Relaxed structures from a DFT study of Be on Ga's site at the As core of the 90° Shockley partial in GaAs (F-43m)

They can include metastable forms and reference structures, such as a clean host or a free molecule. Learned potentials proposed many of the starting structures, and made any amorphous part.

The defect in the dipole's cell (As288BeGa287, charge +1), relaxed in r2SCAN:
576
Lattice="19.6274 -19.6999 0.0151 21.968 19.6999 -0.0305 0 0 16.0337" pbc="T T T"
Ga 22.72 -15.988 0.009
As 15.673 -13.536 0.012
As 22.621 -13.534 0.006
Ga 17.992 -12.711 0.011
As 10.98 -10.263 0.022
As 17.967 -10.25 0.008
Ga 20.286 -9.432 0.005
As 20.326 -6.974 0.005
As 27.206 -6.985 0
Ga 29.508 -6.185 0.02
Ga 8.6 -6.13 0.015
Ga 15.702 -6.147 0.001
Ga 22.645 -6.149 0.003
As 36.223 -3.791 -0.008
As 8.508 -3.665 0.017
As 15.828 -3.687 -0.002
As 22.769 -3.69 0
As 29.568 -3.734 0.017
Ga 3.812 -2.873 0.011
Ga 18.191 -2.872 0.002
Ga 25.092 -2.859 -0.002
As 18.528 -0.426 0
Ga 1.107 0.422 0.01
As 35.429 2.822 0.018
As 21.146 2.872 -0.006
As 14.356 3.001 -0.007
Ga 23.482 3.707 -0.008
Ga 37.738 3.705 -0.008
Ga 16.648 3.755 -0.004
As 30.605 6.081 0.036
As 16.712 6.188 0.005
As 23.587 6.162 -0.004
Ga 32.934 6.943 0.007
Ga 19.009 6.993 -0.003
Ga 25.921 6.97 0.001
As 12.134 9.414 -0.011
As 19.025 9.439 0.002
As 25.951 9.434 -0.003
Ga 14.431 10.212 0.026
Ga 21.324 10.264 -0.007
Ga 28.279 10.25 0.01
As 21.282 12.72 -0.01
As 28.25 12.72 -0.007
Ga 16.686 13.469 -0.008
Ga 23.586 13.54 -0.013
As 23.474 15.998 -0.023
Ga 18.844 16.799 -0.019
As 3.461 -0.418 0.062
Ga 7.895 0.424 0.067
Ga 30.613 3.586 0.131
As 14.402 12.649 0.07
Ga 31.869 -2.954 0.227
Ga 13.903 0.617 0.244
As 32.337 -0.571 0.822
Ga 11.629 0.616 1.327
As 34.685 -0.613 1.744
Ga 12.176 -6.066 1.947
As 12.237 -3.577 1.861
Ga 24.337 0.424 1.928
As 10.967 2.933 1.901
Ga 8.701 7.018 1.949
As 16.978 -16.817 2.01
Ga 19.28 -15.982 2.014
As 19.167 -13.53 2.011
As 26.043 -13.5 1.989
Ga 14.453 -12.761 2.016
Ga 21.47 -12.708 2.008
As 14.462 -10.272 2.01
As 21.441 -10.254 2.006
As 28.307 -10.254 1.991
Ga 30.616 -9.499 2.002
Ga 9.818 -9.404 2.029
Ga 16.795 -9.44 2.014
Ga 23.743 -9.424 2.006
As 30.606 -7.076 2.007
As 16.84 -6.969 2.018
As 23.778 -6.972 2.004
As 9.829 -6.907 2.016
Ga 19.178 -6.155 2.011
Ga 26.085 -6.155 2
As 5.024 -3.677 2.024
As 19.307 -3.694 2.016
As 26.192 -3.7 1.996
Ga 35.088 -3.026 2.006
Ga 21.648 -2.859 2.001
Ga 28.494 -2.868 2.01
Ga 14.676 -2.824 1.982
As 21.974 -0.411 1.98
As 28.952 -0.442 1.954
Ga 17.492 0.427 2.022
Ga 39.27 0.431 1.969
As 4.235 2.876 1.999
As 17.718 2.878 2.002
As 24.643 2.871 1.984
Ga 34.068 3.528 2.012
Ga 20.029 3.703 2
Ga 27.024 3.661 1.993
Ga 6.487 3.765 1.961
Ga 13.215 3.824 1.975
As 34.092 6.045 1.995
As 27.093 6.133 1.998
As 13.27 6.24 2.004
As 20.132 6.157 2.001
Ga 29.445 6.93 2.04
Ga 15.578 6.989 2.01
Ga 22.443 6.986 2.001
As 15.581 9.423 2.026
As 22.475 9.445 2
As 29.465 9.422 2.013
Ga 17.873 10.243 2.007
Ga 24.791 10.265 2
As 17.832 12.689 2.006
As 24.762 12.729 1.994
Ga 20.117 13.524 1.996
Ga 27.081 13.558 2
As 20.004 15.979 1.984
Ga 22.285 16.814 1.979
As 21.968 19.272 1.979
Ga 32.888 -6.286 2.114
Ga 7.343 -2.81 2.06
As 15.186 -0.404 2.063
Ga 4.634 0.431 2.058
As 31.686 2.608 2.135
As 32.841 -3.862 2.24
As 7.025 -0.353 2.198
Be 31.042 0.371 2.418
As 11.762 -0.368 3.666
Ga 11.172 -2.769 3.917
As 38.074 -0.429 3.913
Ga 27.691 0.39 3.856
Ga 35.676 0.406 3.861
Ga 9.857 3.812 3.933
As 9.846 6.238 3.947
As 20.435 -16.822 4.016
Ga 22.723 -15.985 4.017
As 15.671 -13.547 4.014
As 22.615 -13.537 4.013
Ga 17.991 -12.719 4.013
Ga 24.905 -12.712 4.007
As 10.982 -10.273 4.025
As 17.97 -10.26 4.012
As 24.867 -10.269 4.007
Ga 27.162 -9.468 3.998
Ga 13.301 -9.399 4.005
Ga 20.288 -9.439 4.01
As 20.33 -6.981 4.009
As 27.165 -7.036 4.003
As 13.325 -6.906 3.985
Ga 29.473 -6.315 4.008
Ga 22.645 -6.15 4.005
Ga 15.681 -6.117 4.019
Ga 8.672 -6.023 4.026
As 29.472 -3.905 3.989
As 36.231 -3.764 4.026
As 22.768 -3.696 4.001
As 15.778 -3.647 4.029
As 8.693 -3.508 4.028
Ga 3.787 -2.886 4.017
Ga 18.162 -2.853 4.016
Ga 25.087 -2.869 3.99
As 3.45 -0.428 4.016
As 25.374 -0.421 3.958
Ga 1.124 0.426 3.994
Ga 20.874 0.424 4.013
As 28.158 2.821 4.018
As 14.293 2.883 3.963
As 21.157 2.873 4
As 35.401 2.85 3.983
As 7.572 2.993 3.987
Ga 16.592 3.696 4.003
Ga 23.496 3.701 3.991
Ga 37.735 3.693 3.974
As 16.685 6.147 4.013
As 23.6 6.163 3.999
Ga 32.936 6.929 4.001
Ga 12.139 7.024 4.005
Ga 18.989 6.966 4.005
Ga 25.934 6.98 3.998
As 12.129 9.448 4.01
As 19.014 9.417 4.007
As 25.972 9.453 4
Ga 14.44 10.203 4.038
Ga 21.313 10.251 4.004
Ga 28.304 10.288 4.009
As 21.273 12.707 4
As 28.307 12.776 3.998
Ga 16.686 13.488 4.017
Ga 23.575 13.529 3.996
As 23.457 15.985 3.986
Ga 18.846 16.82 3.979
As 18.514 -0.408 4.064
Ga 14.065 0.419 4.056
Ga 30.595 3.568 4.089
As 30.602 6.069 4.063
As 14.42 12.629 4.077
Ga 31.667 -2.978 4.237
Ga 8.052 0.609 4.261
As 31.157 -0.566 4.626
Ga 10.32 0.609 5.347
As 28.889 -0.614 5.731
As 34.781 -0.482 5.924
Ga 39.243 0.421 5.925
As 10.945 2.928 5.913
As 16.953 -16.824 6.013
Ga 19.263 -15.993 6.018
As 19.157 -13.539 6.021
As 26.043 -13.498 6.024
Ga 14.5 -12.71 6.018
Ga 21.463 -12.718 6.019
As 21.431 -10.263 6.017
As 28.31 -10.253 6.002
As 14.483 -10.239 6.006
Ga 30.612 -9.474 6.03
Ga 9.818 -9.409 6.028
Ga 16.813 -9.427 6.014
Ga 23.733 -9.437 6.01
As 16.855 -6.965 6.009
As 23.761 -6.989 6.011
As 30.605 -7.048 6.036
As 9.829 -6.913 6.027
Ga 19.189 -6.152 6.011
Ga 26.067 -6.192 6.008
Ga 12.174 -6.066 6.008
As 5.002 -3.703 6.014
As 19.318 -3.695 6.008
As 26.141 -3.747 6.005
As 12.228 -3.572 6.004
Ga 28.445 -3.011 5.973
Ga 21.658 -2.863 6.006
Ga 35.074 -2.942 6.016
Ga 7.313 -2.832 6.014
As 21.99 -0.416 6.009
Ga 4.479 0.434 6.041
Ga 24.323 0.435 5.982
As 4.231 2.886 6.008
As 17.701 2.869 6.011
As 24.626 2.88 6.003
Ga 13.237 3.729 5.973
Ga 20.023 3.692 6.003
Ga 26.989 3.689 5.988
Ga 34.226 3.672 6.032
Ga 6.496 3.766 6.017
As 20.128 6.15 6.008
As 34.151 6.141 6.007
As 13.259 6.171 5.994
As 27.082 6.152 6.01
Ga 8.707 7.012 5.967
Ga 15.56 6.968 6.018
Ga 22.442 6.975 6.003
Ga 29.431 6.951 6.037
As 15.575 9.407 6.039
As 22.473 9.435 6.006
As 29.46 9.435 6.018
Ga 17.871 10.225 6.011
Ga 24.789 10.252 6.004
As 17.838 12.67 6.008
As 24.754 12.715 5.998
Ga 20.116 13.529 6.001
Ga 27.071 13.537 5.996
As 20.004 15.988 5.988
Ga 22.286 16.823 5.988
As 21.975 19.283 5.962
Ga 32.897 -6.272 6.088
Ga 14.641 -2.795 6.056
As 6.776 -0.411 6.096
Ga 17.338 0.427 6.066
As 31.905 2.806 6.141
As 32.857 -3.842 6.16
As 14.938 -0.342 6.194
Ga 32.522 0.402 6.399
As 10.188 -0.398 7.672
Ga 10.827 -2.796 7.919
As 25.519 -0.42 7.929
Ga 27.928 0.41 7.87
Ga 35.925 0.389 7.879
Ga 9.871 3.78 7.931
As 20.429 -16.823 8.023
Ga 22.719 -15.988 8.026
As 15.677 -13.533 8.026
As 22.62 -13.534 8.023
Ga 17.995 -12.709 8.027
Ga 24.902 -12.673 8.016
As 10.982 -10.261 8.037
As 17.968 -10.249 8.024
As 24.879 -10.233 8.016
Ga 13.312 -9.424 8.015
Ga 20.287 -9.432 8.021
Ga 27.183 -9.431 8.006
As 20.326 -6.973 8.021
As 27.204 -6.986 8.015
As 13.354 -6.947 7.992
Ga 29.508 -6.194 8.033
Ga 8.6 -6.131 8.032
Ga 15.703 -6.146 8.017
Ga 22.645 -6.149 8.017
As 36.225 -3.794 8.003
As 8.508 -3.666 8.034
As 15.829 -3.686 8.014
As 22.77 -3.689 8.014
As 29.563 -3.74 8.025
Ga 3.812 -2.874 8.028
Ga 18.192 -2.872 8.017
Ga 25.094 -2.86 8.003
As 18.532 -0.426 8.016
As 38.226 -0.438 7.966
Ga 1.107 0.422 8.028
Ga 20.862 0.425 7.996
As 35.443 2.824 8.019
As 7.624 2.891 8
As 21.148 2.872 8.01
As 28.192 2.852 7.976
As 14.357 3.001 8.011
Ga 23.484 3.706 8.005
Ga 37.75 3.709 8.004
Ga 16.648 3.755 8.013
As 30.605 6.095 8.044
As 9.84 6.21 7.965
As 16.712 6.189 8.022
As 23.588 6.161 8.012
Ga 32.94 6.946 8.013
Ga 12.14 6.987 7.995
Ga 19.01 6.994 8.014
Ga 25.921 6.969 8.015
As 12.133 9.415 8.004
As 19.025 9.44 8.019
As 25.952 9.433 8.014
Ga 14.43 10.214 8.042
Ga 28.28 10.247 8.023
Ga 21.324 10.264 8.01
As 21.282 12.72 8.007
As 28.251 12.718 8.009
Ga 16.687 13.467 8.007
Ga 23.585 13.54 8.004
As 23.474 15.998 7.994
Ga 18.846 16.798 7.996
As 3.46 -0.418 8.08
Ga 7.894 0.424 8.084
Ga 30.598 3.607 8.091
As 14.401 12.651 8.082
Ga 31.875 -3.012 8.23
Ga 13.903 0.618 8.262
As 32.424 -0.623 8.721
Ga 11.63 0.616 9.342
As 34.716 -0.617 9.753
As 12.238 -3.576 9.878
Ga 24.34 0.425 9.94
As 10.967 2.933 9.917
As 16.98 -16.817 10.028
Ga 19.282 -15.982 10.031
As 19.167 -13.531 10.028
As 26.042 -13.501 10.006
Ga 14.467 -12.75 10.033
Ga 21.47 -12.709 10.025
As 14.466 -10.265 10.026
As 21.438 -10.256 10.023
As 28.307 -10.255 10.007
Ga 30.616 -9.501 10.019
Ga 9.819 -9.404 10.046
Ga 16.799 -9.436 10.031
Ga 23.74 -9.429 10.023
As 30.606 -7.077 10.024
As 16.842 -6.967 10.035
As 23.771 -6.978 10.021
As 9.829 -6.908 10.032
Ga 19.179 -6.154 10.027
Ga 26.077 -6.17 10.017
Ga 12.177 -6.066 9.964
As 5.024 -3.678 10.041
As 19.309 -3.692 10.032
As 26.169 -3.715 10.012
Ga 35.101 -3.035 10.024
Ga 21.649 -2.859 10.016
Ga 28.476 -2.931 10.028
Ga 14.677 -2.823 9.998
As 28.793 -0.475 9.959
As 21.977 -0.411 9.995
Ga 17.495 0.427 10.038
Ga 39.27 0.432 9.988
As 4.234 2.876 10.016
As 17.72 2.877 10.019
As 24.643 2.872 10
Ga 34.151 3.564 10.026
Ga 20.03 3.703 10.016
Ga 27.022 3.662 10.01
Ga 6.486 3.764 9.978
Ga 13.215 3.825 9.992
As 27.093 6.133 10.015
As 34.1 6.068 10.012
As 13.27 6.241 10.02
As 20.133 6.157 10.018
Ga 8.701 7.017 9.966
Ga 15.578 6.99 10.027
Ga 22.444 6.986 10.017
As 15.58 9.425 10.043
As 22.475 9.444 10.017
As 29.465 9.422 10.03
Ga 17.873 10.243 10.024
Ga 24.792 10.265 10.017
As 17.831 12.689 10.024
As 24.762 12.728 10.011
Ga 20.117 13.524 10.013
Ga 27.081 13.556 10.016
As 20.004 15.978 10.001
Ga 22.285 16.813 9.996
As 21.967 19.272 9.997
Ga 32.891 -6.296 10.133
Ga 7.343 -2.81 10.077
As 15.189 -0.404 10.079
Ga 4.633 0.431 10.075
Ga 29.443 6.931 10.056
As 7.024 -0.353 10.215
As 31.709 2.766 10.155
As 32.85 -3.869 10.258
Ga 31.041 0.386 10.471
As 11.762 -0.368 11.682
Ga 11.173 -2.768 11.934
As 38.07 -0.43 11.932
Ga 27.652 0.4 11.92
Ga 35.673 0.409 11.903
Ga 9.857 3.811 11.949
As 20.435 -16.822 12.035
Ga 22.722 -15.986 12.034
As 15.672 -13.546 12.033
As 22.614 -13.539 12.03
Ga 17.992 -12.719 12.031
Ga 24.904 -12.714 12.024
As 10.982 -10.271 12.044
As 17.97 -10.26 12.03
As 24.865 -10.271 12.025
Ga 27.16 -9.472 12.016
Ga 13.303 -9.398 12.023
Ga 20.288 -9.44 12.028
As 20.328 -6.982 12.027
As 27.16 -7.041 12.022
As 13.325 -6.905 12.002
Ga 29.47 -6.329 12.029
Ga 22.643 -6.152 12.023
Ga 15.682 -6.117 12.036
Ga 8.673 -6.023 12.043
As 29.461 -3.916 12.019
As 36.233 -3.765 12.049
As 22.762 -3.697 12.019
As 15.779 -3.647 12.046
As 8.694 -3.509 12.045
Ga 3.787 -2.886 12.034
Ga 18.164 -2.853 12.033
Ga 25.08 -2.876 12.015
As 3.45 -0.428 12.034
As 25.349 -0.423 11.986
Ga 1.123 0.426 12.013
Ga 20.878 0.424 12.031
As 28.153 2.824 12.04
As 14.294 2.883 11.979
As 21.158 2.873 12.017
As 35.412 2.853 12.016
As 7.572 2.993 12.003
Ga 16.593 3.696 12.019
Ga 23.497 3.701 12.01
Ga 37.747 3.695 11.996
As 16.685 6.147 12.029
As 9.845 6.238 11.964
As 23.601 6.163 12.016
Ga 32.94 6.932 12.027
Ga 12.139 7.024 12.022
Ga 18.989 6.966 12.022
Ga 25.934 6.979 12.018
As 12.129 9.448 12.027
As 19.014 9.417 12.024
As 25.972 9.451 12.017
Ga 21.313 10.25 12.021
Ga 28.305 10.286 12.027
As 21.273 12.707 12.017
As 28.307 12.775 12.015
Ga 16.687 13.486 12.035
Ga 23.575 13.528 12.012
As 23.457 15.985 12.003
Ga 18.847 16.819 11.998
As 18.517 -0.408 12.081
Ga 14.066 0.419 12.072
As 30.598 6.087 12.09
Ga 14.44 10.203 12.056
As 14.419 12.63 12.099
Ga 30.58 3.596 12.16
Ga 31.669 -3.037 12.267
Ga 8.052 0.608 12.278
As 31.155 -0.635 12.8
Ga 10.32 0.609 13.362
As 28.852 -0.619 13.785
Ga 39.237 0.42 13.948
As 10.945 2.928 13.93
As 16.953 -16.825 14.037
Ga 19.263 -15.994 14.037
As 19.156 -13.54 14.039
As 26.043 -13.499 14.041
Ga 14.499 -12.711 14.037
Ga 21.462 -12.719 14.036
As 21.43 -10.265 14.035
As 28.309 -10.254 14.021
As 14.482 -10.24 14.024
Ga 30.612 -9.475 14.048
Ga 9.818 -9.409 14.048
Ga 16.812 -9.428 14.032
Ga 23.731 -9.44 14.027
As 16.854 -6.966 14.027
As 23.757 -6.992 14.03
As 9.829 -6.913 14.045
Ga 19.188 -6.153 14.029
Ga 26.063 -6.198 14.029
Ga 12.174 -6.066 14.025
As 26.13 -3.754 14.029
As 5.002 -3.703 14.03
As 19.317 -3.696 14.026
As 12.228 -3.572 14.021
Ga 28.432 -3.023 14.008
Ga 21.656 -2.864 14.027
Ga 35.073 -2.942 14.038
Ga 7.313 -2.832 14.03
As 34.759 -0.484 13.954
As 21.986 -0.417 14.031
Ga 24.317 0.436 14.018
As 4.231 2.886 14.025
As 17.701 2.869 14.027
As 24.625 2.881 14.023
Ga 13.237 3.728 13.989
Ga 20.023 3.692 14.02
Ga 26.989 3.687 14.026
Ga 6.497 3.766 14.034
As 20.128 6.15 14.025
As 34.149 6.14 14.031
As 13.259 6.171 14.011
As 27.082 6.151 14.03
Ga 8.707 7.011 13.984
Ga 15.56 6.967 14.035
Ga 22.442 6.975 14.02
As 22.473 9.435 14.022
As 29.459 9.436 14.04
Ga 17.871 10.225 14.028
Ga 24.79 10.252 14.021
As 17.838 12.67 14.027
As 24.754 12.714 14.015
Ga 20.116 13.529 14.018
Ga 27.071 13.536 14.013
As 20.004 15.988 14.006
Ga 22.286 16.823 14.006
As 21.971 19.283 13.98
As 30.604 -7.049 14.057
Ga 32.897 -6.274 14.115
Ga 14.641 -2.795 14.073
As 6.777 -0.412 14.113
Ga 4.48 0.434 14.058
Ga 17.339 0.427 14.082
Ga 34.224 3.672 14.062
Ga 29.429 6.953 14.073
As 15.576 9.406 14.056
As 32.859 -3.843 14.205
As 14.938 -0.342 14.209
As 31.902 2.805 14.181
Ga 32.527 0.412 14.546
As 10.189 -0.398 15.689
Ga 10.828 -2.796 15.936
Ga 35.908 0.387 15.91
Ga 9.872 3.78 15.948
As 20.43 -16.823 16.042
Ga 24.902 -12.672 16.033
As 24.879 -10.232 16.033
Ga 13.31 -9.426 16.033
Ga 27.183 -9.429 16.024
As 13.354 -6.948 16.009
As 25.522 -0.421 15.957
As 38.215 -0.438 15.985
Ga 20.858 0.425 16.017
Ga 27.935 0.397 15.964
As 28.196 2.845 16
As 7.624 2.891 16.017
As 9.84 6.21 15.983
Ga 12.14 6.987 16.012
